Relaxed structures from a DFT study of a 4-layer stack of H-MoTe2 in AbA CaC AbA BcB stacking; sites lettered from the bottom, anions in capitals

They can include metastable forms, forms that only their symmetry keeps from distorting, and reference structures, such as a clean host or a free molecule. Many lattices were held, and may come from another functional.

A free-standing sheet (4 Mo and 8 Te atoms), relaxed in r2SCAN+rVV10:
12
Lattice="3.0624 -1.7681 0 3.0624 1.7681 0 0 0 38" pbc="T T F"
Te 0 0 6.454
Mo 2.042 0 8.252
Te 0 0 10.05
Te 4.083 0 13.622
Mo 0 0 15.421
Te 4.083 0 17.219
Te 0 0 20.783
Mo 2.042 0 22.581
Te 0 0 24.381
Te 2.042 0 27.947
Mo 4.083 0 29.746
Te 2.042 0 31.544

A free-standing sheet (4 Mo and 8 Te atoms), relaxed in rev-vdW-DF2:
12
Lattice="3.0509 -1.7614 0 3.0509 1.7614 0 0 0 39" pbc="T T F"
Te 0 0 7.064
Mo 2.034 0 8.881
Te 0 0 10.698
Te 4.068 0 14.142
Mo 0 0 15.96
Te 4.068 0 17.779
Te 0 0 21.224
Mo 2.034 0 23.04
Te 0 0 24.86
Te 2.034 0 28.301
Mo 4.068 0 30.118
Te 2.034 0 31.934

A free-standing sheet (4 Mo and 8 Te atoms), relaxed in optB86b-vdW:
12
Lattice="3.047 -1.7592 0 3.047 1.7592 0 0 0 39" pbc="T T F"
Te 0 0 7.053
Mo 2.031 0 8.87
Te 0 0 10.688
Te 4.063 0 14.138
Mo 0 0 15.957
Te 4.063 0 17.776
Te 0 0 21.227
Mo 2.031 0 23.043
Te 0 0 24.864
Te 2.031 0 28.311
Mo 4.063 0 30.129
Te 2.031 0 31.945

A free-standing sheet (4 Mo and 8 Te atoms), relaxed in LDA:
12
Lattice="3.0005 -1.7324 0 3.0005 1.7324 0 0 0 39" pbc="T T F"
Te 0 0 7.284
Mo 2 0 9.086
Te 0 0 10.888
Te 4.001 0 14.223
Mo 0 0 16.027
Te 4.001 0 17.83
Te 0 0 21.173
Mo 2 0 22.973
Te 0 0 24.779
Te 2 0 28.111
Mo 4.001 0 29.913
Te 2 0 31.714
